Relaxed structures from a DFT study of Zr on In's site at the inversion domain boundary of the type IDB* on (10-10) in InN (P63mc)

They can include metastable forms and reference structures, such as a clean host or a free molecule. Learned potentials proposed many of the starting structures, and made any amorphous part.

A guest at one site (In143N144Zr, charge +1), relaxed in r2SCAN:
288
Lattice="10.6427 0 0 0 11.4441 0 0 0 36.9844" pbc="T T T"
In 0 0.006 0.957
In 3.548 0.006 0.957
In 7.096 0.006 0.957
N 0.001 3.558 0.97
N 3.547 3.558 0.97
N 7.096 3.559 0.973
In 0.001 5.729 0.959
In 3.548 5.729 0.959
In 7.096 5.73 0.96
N 0.001 9.28 0.967
N 3.548 9.28 0.967
N 7.096 9.28 0.969
N 1.774 0.695 1.991
N 5.321 0.696 1.991
N 8.87 0.696 1.991
In 1.774 2.864 1.98
In 5.321 2.865 1.98
In 8.87 2.865 1.98
N 1.774 6.416 1.995
N 5.321 6.416 1.993
N 8.87 6.416 1.993
In 1.774 8.586 1.978
In 5.321 8.587 1.98
In 8.87 8.587 1.979
In 5.325 -0.001 4.027
In 8.867 -0.001 4.027
N 1.774 3.554 4.046
N 5.319 3.556 4.045
N 8.872 3.556 4.045
In 1.774 5.726 4.034
In 5.324 5.729 4.033
In 8.867 5.729 4.033
N 1.774 9.27 4.041
N 5.319 9.273 4.04
N 8.873 9.273 4.04
In 1.774 11.441 4.027
In 3.551 2.853 5.036
In 7.096 2.853 5.043
In 10.64 2.853 5.036
In 0.001 8.575 5.048
In 3.548 8.575 5.048
In 7.096 8.581 5.047
N 0.001 0.69 5.059
N 3.548 0.69 5.059
N 7.096 0.688 5.062
N 0.001 6.403 5.073
N 3.548 6.403 5.073
N 7.096 6.414 5.063
In 7.096 0.001 7.112
N 0.049 3.521 7.144
N 3.499 3.521 7.145
N 7.096 3.571 7.095
In 3.555 5.728 7.119
In 7.096 5.74 7.115
In 10.636 5.728 7.119
N 0.01 9.284 7.109
N 3.538 9.284 7.108
N 7.096 9.281 7.103
In 3.568 11.439 7.097
In 10.624 11.439 7.097
N 5.321 0.687 8.107
N 8.87 0.687 8.107
N 1.774 0.779 8.065
Zr 1.774 2.87 8.124
In 5.341 2.891 8.106
In 8.85 2.891 8.106
N 1.774 6.361 8.128
N 5.319 6.397 8.116
N 8.872 6.397 8.116
In 1.774 8.582 8.105
In 5.322 8.611 8.106
In 8.869 8.611 8.105
N 1.774 2.957 10.202
In 1.774 0.688 10.274
In 5.329 0.672 10.272
In 8.861 0.672 10.272
N 5.32 2.881 10.261
N 8.87 2.881 10.26
In 1.774 6.396 10.295
In 5.322 6.401 10.282
In 8.868 6.401 10.282
N 1.774 8.602 10.259
N 5.319 8.607 10.262
N 8.871 8.608 10.262
N 0.01 0.016 11.252
N 3.537 0.016 11.252
In 3.566 3.57 11.278
In 7.095 3.561 11.263
In 10.624 3.57 11.278
N 3.55 5.725 11.281
N 7.095 5.723 11.274
N 10.64 5.725 11.281
In 0.002 9.282 11.256
In 3.545 9.282 11.256
In 7.095 9.275 11.262
N 7.095 11.442 11.271
In 0.001 0.702 13.328
In 3.546 0.701 13.328
In 7.095 0.705 13.328
N 0.004 2.869 13.309
N 3.543 2.869 13.309
N 7.095 2.872 13.309
In 3.549 6.434 13.337
In 7.095 6.426 13.333
In 10.641 6.434 13.337
N 0 8.602 13.306
N 3.547 8.602 13.306
N 7.095 8.593 13.311
N 1.774 0.009 14.333
N 5.319 0.009 14.331
N 8.871 0.009 14.33
In 1.774 3.564 14.346
In 5.322 3.559 14.343
In 8.868 3.559 14.343
N 1.774 5.734 14.339
N 5.321 5.73 14.339
N 8.869 5.73 14.339
In 1.774 9.282 14.343
In 5.322 9.281 14.342
In 8.868 9.281 14.342
In 1.774 0.698 16.394
In 5.32 0.696 16.392
In 8.87 0.696 16.392
N 1.774 2.868 16.383
N 5.32 2.866 16.382
N 8.87 2.866 16.382
In 1.774 6.42 16.399
In 5.321 6.419 16.397
In 8.868 6.419 16.397
N 1.774 8.59 16.383
N 5.321 8.59 16.383
N 8.869 8.59 16.383
N 0 0.005 17.407
N 3.547 0.005 17.407
N 7.095 0.005 17.404
In 0 3.557 17.416
In 3.548 3.557 17.416
In 7.095 3.556 17.414
N 0 5.727 17.41
N 3.548 5.727 17.41
N 7.095 5.726 17.41
In 0 9.278 17.416
In 3.547 9.278 17.416
In 7.095 9.278 17.415
In 0 0.693 19.464
In 3.547 0.693 19.464
In 7.095 0.693 19.462
N 0 2.864 19.457
N 3.547 2.864 19.457
N 7.095 2.863 19.455
In 0 6.416 19.466
In 3.547 6.415 19.466
In 7.095 6.415 19.465
N 0 8.586 19.457
N 3.547 8.586 19.457
N 7.095 8.586 19.456
N 1.774 0.003 20.48
N 5.321 0.002 20.48
N 8.868 0.002 20.48
In 1.774 3.554 20.486
In 5.321 3.554 20.485
In 8.868 3.554 20.485
N 1.774 5.724 20.482
N 5.321 5.724 20.482
N 8.869 5.724 20.482
In 1.774 9.276 20.485
In 5.321 9.276 20.485
In 8.869 9.276 20.485
In 1.774 0.691 22.535
In 5.321 0.691 22.535
In 8.869 0.691 22.535
N 1.774 2.862 22.53
N 5.321 2.862 22.529
N 8.869 2.862 22.529
In 1.774 6.413 22.536
In 5.321 6.413 22.536
In 8.869 6.413 22.536
N 1.774 8.584 22.53
N 5.321 8.584 22.529
N 8.869 8.584 22.529
In 0 3.557 23.549
In 3.547 3.557 23.549
In 7.095 3.557 23.549
In 0 9.279 23.549
In 3.547 9.279 23.549
In 7.095 9.279 23.549
N 0 0.003 23.553
N 3.547 0.003 23.553
N 7.095 0.003 23.553
N 0 5.724 23.554
N 3.547 5.724 23.554
N 7.095 5.724 23.554
In 0 0.69 25.611
In 3.547 0.69 25.611
In 7.095 0.69 25.611
N 0 2.855 25.597
N 3.547 2.855 25.597
N 7.095 2.855 25.597
In 0 6.412 25.612
In 3.547 6.412 25.612
In 7.095 6.412 25.612
N 0 8.577 25.597
N 3.547 8.577 25.597
N 7.095 8.577 25.597
N 1.774 0.015 26.601
N 5.321 0.015 26.601
N 8.869 0.015 26.601
In 1.774 3.53 26.598
In 5.321 3.53 26.598
In 8.869 3.53 26.598
N 1.774 5.737 26.602
N 5.321 5.737 26.602
N 8.869 5.737 26.602
In 1.774 9.253 26.597
In 5.321 9.253 26.597
In 8.869 9.253 26.597
In 1.774 0.037 28.761
In 5.322 0.037 28.761
In 8.869 0.037 28.761
N 1.774 3.552 28.759
N 5.322 3.552 28.759
N 8.869 3.552 28.759
In 1.774 5.758 28.762
In 5.322 5.758 28.762
In 8.869 5.759 28.762
N 1.774 9.274 28.759
N 5.322 9.274 28.759
N 8.869 9.274 28.759
In 0 2.877 29.748
In 3.548 2.877 29.748
In 7.095 2.877 29.748
In 0 8.599 29.747
In 3.548 8.599 29.747
In 7.095 8.599 29.747
N 0 0.712 29.763
N 3.548 0.712 29.763
N 7.095 0.712 29.764
N 0 6.434 29.764
N 3.548 6.434 29.764
N 7.095 6.434 29.764
In 0 0.008 31.809
In 3.548 0.008 31.809
In 7.095 0.008 31.809
N 0 3.563 31.808
N 3.548 3.563 31.808
N 7.096 3.563 31.808
In 0 5.73 31.81
In 3.548 5.73 31.81
In 7.095 5.73 31.81
N 0 9.285 31.807
N 3.548 9.285 31.807
N 7.096 9.285 31.807
N 1.774 0.703 32.83
N 5.322 0.703 32.831
N 8.869 0.703 32.831
In 1.774 2.874 32.823
In 5.322 2.874 32.824
In 8.869 2.874 32.824
N 1.774 6.425 32.831
N 5.322 6.425 32.832
N 8.869 6.425 32.832
In 1.774 8.596 32.822
In 5.322 8.596 32.823
In 8.869 8.596 32.823
In 1.774 0.01 34.872
In 5.322 0.01 34.873
In 8.869 0.01 34.873
N 1.774 3.562 34.881
N 5.322 3.562 34.882
N 8.869 3.562 34.882
In 1.774 5.732 34.873
In 5.322 5.732 34.874
In 8.869 5.732 34.874
N 1.774 9.284 34.879
N 5.322 9.284 34.88
N 8.869 9.284 34.88
N 0.001 0.7 35.903
N 3.548 0.7 35.903
N 7.096 0.7 35.903
In 0.001 2.87 35.895
In 3.548 2.87 35.895
In 7.096 2.871 35.897
N 0.001 6.422 35.904
N 3.548 6.422 35.904
N 7.096 6.422 35.905
In 0 8.592 35.894
In 3.548 8.592 35.894
In 7.096 8.593 35.895

A guest at one site (In143N144Zr, charge +1), relaxed in r2SCAN:
288
Lattice="10.6427 0 0 0 11.4441 0 0 0 36.9844" pbc="T T T"
In 0 0.01 0.957
In 3.549 0.014 0.961
In 7.094 0.014 0.961
N 0 3.565 0.966
N 3.548 3.565 0.968
N 7.095 3.565 0.968
In 0 5.736 0.958
In 3.548 5.736 0.959
In 7.095 5.736 0.959
N 0 9.286 0.969
N 3.547 9.288 0.971
N 7.096 9.288 0.971
N 1.769 0.704 1.998
N 5.321 0.703 1.997
N 8.874 0.704 1.998
In 1.774 2.876 1.976
In 5.321 2.874 1.982
In 8.869 2.876 1.976
N 1.773 6.423 1.994
N 5.321 6.425 1.992
N 8.87 6.423 1.994
In 1.774 8.592 1.98
In 5.321 8.595 1.982
In 8.869 8.592 1.98
In 1.787 0.008 4.026
In 5.322 0.012 4.036
In 8.856 0.008 4.026
N 1.772 3.556 4.039
N 5.321 3.564 4.04
N 8.871 3.556 4.039
In 1.776 5.733 4.034
In 5.321 5.736 4.033
In 8.867 5.733 4.034
N 1.772 9.286 4.043
N 5.321 9.286 4.041
N 8.871 9.286 4.043
In 0 2.879 5.041
In 3.55 2.871 5.05
In 7.093 2.871 5.05
In 0 8.578 5.036
In 3.55 8.586 5.049
In 7.092 8.586 5.049
N 0 0.673 5.127
N 3.545 0.702 5.069
N 7.098 0.702 5.069
N 0 6.42 5.069
N 3.546 6.42 5.063
N 7.096 6.42 5.063
Zr 0 0.019 7.117
In 3.561 0.015 7.116
In 7.083 0.015 7.116
N 0 3.548 7.104
N 3.545 3.565 7.106
N 7.098 3.565 7.106
In 0 5.724 7.118
In 3.549 5.737 7.116
In 7.094 5.737 7.116
N 3.545 9.298 7.103
N 7.098 9.298 7.103
N 0 9.371 7.104
N 1.717 0.658 8.087
N 5.322 0.696 8.114
N 8.926 0.658 8.087
In 1.781 2.917 8.118
In 5.321 2.907 8.114
In 8.862 2.917 8.118
N 1.769 6.411 8.106
N 5.321 6.409 8.108
N 8.874 6.411 8.106
In 1.784 8.61 8.109
In 5.321 8.616 8.108
In 8.859 8.61 8.109
In 1.777 0.676 10.291
In 5.321 0.675 10.282
In 8.866 0.676 10.291
N 1.776 2.87 10.26
N 5.321 2.879 10.266
N 8.867 2.87 10.26
In 1.773 6.396 10.277
In 5.321 6.391 10.275
In 8.87 6.396 10.277
N 1.77 8.604 10.259
N 5.321 8.598 10.262
N 8.872 8.604 10.259
In 0 3.551 11.264
In 3.55 3.555 11.267
In 7.093 3.555 11.267
N 0 5.713 11.266
N 3.545 5.717 11.267
N 7.097 5.717 11.267
In 0 9.272 11.267
In 3.549 9.269 11.262
In 7.094 9.269 11.262
N 0 11.439 11.264
N 3.547 11.435 11.263
N 7.096 11.435 11.263
In 0 0.694 13.331
In 3.547 0.694 13.329
In 7.096 0.694 13.329
N 0 2.861 13.307
N 3.546 2.861 13.31
N 7.096 2.861 13.31
In 0 6.415 13.328
In 3.547 6.417 13.328
In 7.095 6.417 13.328
N 0 8.583 13.31
N 3.547 8.584 13.309
N 7.096 8.584 13.309
In 1.774 3.549 14.342
In 5.321 3.549 14.341
In 8.869 3.549 14.342
N 1.774 5.72 14.334
N 5.321 5.72 14.333
N 8.869 5.72 14.334
In 1.774 9.269 14.342
In 5.321 9.269 14.34
In 8.869 9.269 14.342
N 1.774 11.441 14.333
N 5.321 11.441 14.331
N 8.869 11.441 14.333
In 1.774 0.687 16.393
In 5.321 0.687 16.391
In 8.869 0.687 16.393
N 1.773 2.857 16.382
N 5.321 2.857 16.382
N 8.869 2.857 16.382
In 1.774 6.41 16.393
In 5.321 6.409 16.392
In 8.869 6.41 16.393
N 1.774 8.58 16.383
N 5.321 8.58 16.382
N 8.869 8.58 16.383
In 0 3.547 17.414
In 3.548 3.547 17.413
In 7.095 3.547 17.413
N 0 5.718 17.407
N 3.548 5.718 17.407
N 7.095 5.718 17.407
In 0 9.269 17.414
In 3.548 9.269 17.413
In 7.095 9.269 17.413
N 0 11.44 17.406
N 3.548 11.44 17.406
N 7.095 11.44 17.406
In 0 0.686 19.462
In 3.548 0.686 19.461
In 7.095 0.686 19.461
N 0 2.857 19.456
N 3.548 2.857 19.455
N 7.095 2.857 19.455
In 0 6.408 19.462
In 3.548 6.408 19.462
In 7.095 6.408 19.462
N 0 8.579 19.456
N 3.548 8.579 19.456
N 7.095 8.579 19.456
In 1.774 3.548 20.483
In 5.321 3.548 20.483
In 8.869 3.548 20.483
N 1.774 5.719 20.48
N 5.321 5.718 20.48
N 8.869 5.719 20.48
In 1.774 9.27 20.483
In 5.321 9.27 20.483
In 8.869 9.27 20.483
N 1.774 11.441 20.48
N 5.321 11.441 20.48
N 8.869 11.441 20.48
In 1.774 0.687 22.533
In 5.321 0.687 22.533
In 8.869 0.687 22.533
N 1.774 2.858 22.529
N 5.321 2.858 22.529
N 8.869 2.858 22.529
In 1.774 6.409 22.533
In 5.321 6.409 22.533
In 8.869 6.409 22.533
N 1.774 8.58 22.529
N 5.321 8.58 22.529
N 8.869 8.58 22.529
In 0 3.555 23.547
In 3.548 3.555 23.547
In 7.095 3.555 23.547
In 0 9.277 23.547
In 3.548 9.277 23.547
In 7.095 9.277 23.547
N 0 0 23.553
N 3.548 0 23.553
N 7.095 0 23.553
N 0 5.722 23.553
N 3.548 5.722 23.553
N 7.095 5.722 23.553
In 0 0.689 25.61
In 3.548 0.689 25.61
In 7.095 0.689 25.61
N 0 2.854 25.597
N 3.548 2.854 25.597
N 7.095 2.854 25.597
In 0 6.411 25.609
In 3.548 6.411 25.609
In 7.095 6.411 25.609
N 0 8.576 25.597
N 3.548 8.576 25.597
N 7.095 8.576 25.597
N 1.774 0.016 26.601
N 5.321 0.016 26.601
N 8.869 0.016 26.601
In 1.774 3.531 26.596
In 5.321 3.531 26.596
In 8.869 3.531 26.596
N 1.774 5.738 26.601
N 5.321 5.738 26.601
N 8.869 5.738 26.601
In 1.774 9.253 26.597
In 5.321 9.253 26.596
In 8.869 9.253 26.596
In 1.774 0.039 28.76
In 5.321 0.039 28.76
In 8.869 0.039 28.76
N 1.774 3.554 28.759
N 5.321 3.554 28.759
N 8.869 3.554 28.759
In 1.774 5.761 28.76
In 5.321 5.761 28.76
In 8.869 5.761 28.76
N 1.774 9.276 28.759
N 5.321 9.276 28.759
N 8.869 9.276 28.759
In 0 2.88 29.746
In 3.548 2.88 29.746
In 7.095 2.88 29.746
In 0 8.602 29.747
In 3.548 8.602 29.747
In 7.095 8.602 29.747
N 0 0.715 29.764
N 3.548 0.715 29.764
N 7.095 0.715 29.764
N 0 6.437 29.763
N 3.548 6.437 29.763
N 7.095 6.437 29.763
In 0 0.012 31.809
In 3.548 0.012 31.81
In 7.095 0.012 31.81
N 0 3.567 31.807
N 3.548 3.567 31.807
N 7.095 3.567 31.807
In 0 5.734 31.809
In 3.548 5.735 31.809
In 7.095 5.735 31.809
N 0 9.289 31.808
N 3.548 9.289 31.808
N 7.095 9.289 31.808
N 1.774 0.708 32.832
N 5.321 0.708 32.833
N 8.869 0.708 32.832
In 1.774 2.879 32.822
In 5.321 2.879 32.823
In 8.869 2.879 32.822
N 1.774 6.43 32.831
N 5.321 6.43 32.831
N 8.869 6.43 32.831
In 1.774 8.601 32.823
In 5.321 8.601 32.824
In 8.869 8.601 32.823
In 1.774 0.015 34.873
In 5.321 0.016 34.876
In 8.869 0.015 34.873
N 1.774 3.567 34.879
N 5.321 3.568 34.88
N 8.869 3.567 34.879
In 1.774 5.738 34.873
In 5.321 5.738 34.873
In 8.869 5.738 34.873
N 1.774 9.29 34.881
N 5.321 9.29 34.882
N 8.869 9.29 34.881
N 0 0.706 35.905
N 3.547 0.706 35.908
N 7.096 0.706 35.908
In 0 2.877 35.892
In 3.548 2.877 35.894
In 7.095 2.877 35.894
N 0 6.428 35.903
N 3.547 6.428 35.904
N 7.096 6.428 35.904
In 0 8.598 35.894
In 3.547 8.599 35.896
In 7.095 8.599 35.896

A guest at one site (In143N144Zr, charge +1), relaxed in r2SCAN:
288
Lattice="10.6427 0 0 0 11.4441 0 0 0 36.9844" pbc="T T T"
In 0 0.002 0.956
In 3.548 0.003 0.959
In 7.094 0.003 0.959
N 0 3.559 0.971
N 3.546 3.56 0.974
N 7.096 3.56 0.974
In 0 5.732 0.955
In 3.55 5.733 0.956
In 7.092 5.733 0.956
N 0 9.277 0.968
N 3.545 9.278 0.969
N 7.097 9.278 0.969
N 1.771 0.695 1.995
N 5.321 0.693 1.992
N 8.871 0.695 1.995
In 1.776 2.86 1.964
In 5.321 2.86 1.979
In 8.866 2.86 1.964
N 1.774 6.412 1.993
N 5.321 6.418 1.989
N 8.868 6.412 1.993
In 1.773 8.587 1.982
In 5.321 8.589 1.982
In 8.869 8.587 1.982
In 5.321 0.001 4.035
N 5.321 3.56 4.032
In 1.782 5.74 4.032
In 5.321 5.736 4.032
In 8.86 5.74 4.032
N 1.766 9.28 4.042
N 5.321 9.275 4.038
N 8.876 9.28 4.042
In 1.783 11.442 4.032
In 8.859 11.442 4.032
N 1.719 3.528 4.068
N 8.922 3.528 4.068
N 3.545 0.696 5.06
N 7.097 0.696 5.06
N 0 0.791 5.06
Zr 0 2.875 5.054
In 3.563 2.858 5.058
In 7.079 2.858 5.058
N 0 6.39 5.064
N 3.546 6.411 5.06
N 7.096 6.411 5.06
In 0 8.568 5.056
In 3.548 8.585 5.056
In 7.094 8.585 5.056
N -0.001 3.538 7.038
In 0 0.005 7.135
In 3.55 0.008 7.124
In 7.092 0.008 7.124
N 3.546 3.572 7.095
N 7.096 3.572 7.095
In 0 5.743 7.135
In 3.55 5.739 7.124
In 7.092 5.739 7.124
N 0 9.291 7.094
N 3.545 9.288 7.101
N 7.097 9.288 7.101
N 1.772 0.694 8.103
N 5.321 0.691 8.106
N 8.87 0.694 8.103
In 1.788 2.896 8.116
In 5.321 2.898 8.109
In 8.854 2.896 8.116
N 1.772 6.401 8.113
N 5.321 6.412 8.11
N 8.87 6.401 8.113
In 1.775 8.616 8.11
In 5.321 8.62 8.111
In 8.867 8.616 8.11
In 1.772 0.672 10.278
In 5.321 0.673 10.276
In 8.869 0.672 10.278
N 1.77 2.883 10.258
N 5.321 2.881 10.26
N 8.872 2.883 10.258
In 1.774 6.397 10.285
In 5.321 6.398 10.28
In 8.868 6.397 10.285
N 1.773 8.602 10.261
N 5.321 8.604 10.264
N 8.869 8.602 10.261
In -0.001 3.557 11.268
In 3.548 3.556 11.263
In 7.093 3.556 11.263
N 0 5.72 11.272
N 3.548 5.719 11.27
N 7.094 5.719 11.27
In 0 9.275 11.264
In 3.547 9.277 11.263
In 7.095 9.277 11.263
N 0 11.441 11.267
N 3.546 11.443 11.266
N 7.096 11.442 11.266
In 0 0.697 13.328
In 3.547 0.698 13.327
In 7.095 0.698 13.327
N 0 2.864 13.31
N 3.546 2.865 13.308
N 7.096 2.865 13.308
In 0 6.421 13.332
In 3.547 6.421 13.329
In 7.094 6.421 13.329
N 0 8.588 13.311
N 3.547 8.588 13.31
N 7.095 8.588 13.31
N 1.774 0.002 14.335
N 5.321 0.002 14.334
N 8.868 0.002 14.335
In 1.774 3.553 14.341
In 5.321 3.552 14.339
In 8.868 3.553 14.341
N 1.774 5.724 14.337
N 5.321 5.723 14.336
N 8.868 5.724 14.337
In 1.774 9.275 14.341
In 5.321 9.275 14.34
In 8.868 9.275 14.341
In 1.773 0.692 16.392
In 5.321 0.691 16.391
In 8.868 0.692 16.392
N 1.773 2.862 16.383
N 5.321 2.862 16.382
N 8.868 2.862 16.383
In 1.774 6.414 16.393
In 5.321 6.414 16.392
In 8.868 6.414 16.393
N 1.773 8.584 16.384
N 5.321 8.584 16.383
N 8.868 8.584 16.384
N 0 0 17.408
N 3.547 0 17.408
N 7.094 0 17.408
In 0 3.551 17.413
In 3.547 3.551 17.412
In 7.094 3.551 17.412
N 0 5.722 17.409
N 3.547 5.722 17.409
N 7.094 5.722 17.409
In 0 9.274 17.413
In 3.547 9.274 17.413
In 7.095 9.274 17.413
In 0 0.69 19.461
In 3.547 0.69 19.461
In 7.095 0.69 19.461
N 0 2.861 19.457
N 3.547 2.861 19.456
N 7.095 2.861 19.456
In 0 6.412 19.462
In 3.547 6.412 19.462
In 7.095 6.412 19.462
N 0 8.583 19.457
N 3.547 8.583 19.457
N 7.095 8.583 19.457
N 1.773 0 20.481
N 5.321 0 20.481
N 8.868 0 20.481
In 1.773 3.552 20.482
In 5.321 3.552 20.482
In 8.868 3.552 20.482
N 1.773 5.722 20.481
N 5.321 5.722 20.481
N 8.868 5.722 20.481
In 1.773 9.274 20.482
In 5.321 9.274 20.482
In 8.868 9.274 20.482
In 1.773 0.691 22.532
In 5.321 0.691 22.532
In 8.868 0.691 22.532
N 1.773 2.862 22.53
N 5.321 2.862 22.53
N 8.868 2.862 22.53
In 1.773 6.413 22.533
In 5.321 6.413 22.533
In 8.868 6.413 22.533
N 1.773 8.584 22.53
N 5.321 8.584 22.53
N 8.868 8.584 22.53
In 0 3.558 23.546
In 3.547 3.558 23.546
In 7.095 3.558 23.546
In 0 9.28 23.546
In 3.547 9.28 23.546
In 7.095 9.28 23.546
N 0 0.003 23.554
N 3.547 0.003 23.554
N 7.095 0.003 23.554
N 0 5.725 23.554
N 3.547 5.725 23.554
N 7.095 5.725 23.554
In 0 0.693 25.609
In 3.547 0.693 25.609
In 7.095 0.693 25.609
N 0 2.857 25.598
N 3.547 2.857 25.598
N 7.095 2.857 25.598
In 0 6.415 25.609
In 3.547 6.415 25.609
In 7.095 6.415 25.609
N 0 8.579 25.597
N 3.547 8.579 25.597
N 7.095 8.579 25.597
N 1.773 0.019 26.602
N 5.321 0.019 26.602
N 8.868 0.019 26.602
In 1.773 3.534 26.595
In 5.321 3.534 26.595
In 8.868 3.534 26.595
N 1.773 5.74 26.602
N 5.321 5.741 26.602
N 8.868 5.74 26.602
In 1.773 9.256 26.595
In 5.321 9.256 26.595
In 8.868 9.256 26.595
In 1.773 0.041 28.759
In 5.321 0.041 28.759
In 8.868 0.041 28.759
N 1.774 3.556 28.76
N 5.321 3.556 28.76
N 8.868 3.556 28.76
In 1.773 5.763 28.759
In 5.321 5.763 28.759
In 8.868 5.763 28.759
N 1.773 9.278 28.759
N 5.321 9.278 28.759
N 8.868 9.278 28.759
In 0 2.88 29.745
In 3.547 2.881 29.745
In 7.094 2.881 29.745
In 0 8.603 29.744
In 3.547 8.603 29.745
In 7.095 8.603 29.745
N 0 0.716 29.765
N 3.547 0.716 29.765
N 7.095 0.716 29.765
N 0 6.438 29.764
N 3.547 6.438 29.764
N 7.095 6.438 29.764
In 0 0.011 31.807
In 3.547 0.011 31.808
In 7.094 0.011 31.808
N 0 3.566 31.809
N 3.548 3.566 31.81
N 7.094 3.566 31.81
In 0 5.733 31.806
In 3.547 5.733 31.807
In 7.095 5.733 31.807
N 0 9.288 31.808
N 3.547 9.288 31.808
N 7.094 9.288 31.808
N 1.773 0.706 32.832
N 5.321 0.706 32.834
N 8.869 0.706 32.832
In 1.773 2.876 32.821
In 5.321 2.876 32.823
In 8.868 2.876 32.821
N 1.773 6.427 32.831
N 5.321 6.428 32.831
N 8.869 6.427 32.831
In 1.773 8.599 32.82
In 5.321 8.599 32.821
In 8.868 8.599 32.82
In 1.774 0.01 34.871
In 5.321 0.011 34.873
In 8.868 0.01 34.871
N 1.773 3.563 34.882
N 5.321 3.563 34.885
N 8.868 3.563 34.882
In 1.773 5.734 34.87
In 5.321 5.734 34.871
In 8.868 5.734 34.87
N 1.773 9.285 34.88
N 5.321 9.285 34.881
N 8.868 9.285 34.88
N 0 0.7 35.905
N 3.546 0.701 35.907
N 7.096 0.701 35.907
In 0 2.87 35.89
In 3.547 2.87 35.893
In 7.095 2.87 35.893
N 0 6.422 35.903
N 3.547 6.422 35.903
N 7.095 6.422 35.903
In 0 8.593 35.891
In 3.547 8.593 35.893
In 7.095 8.593 35.893
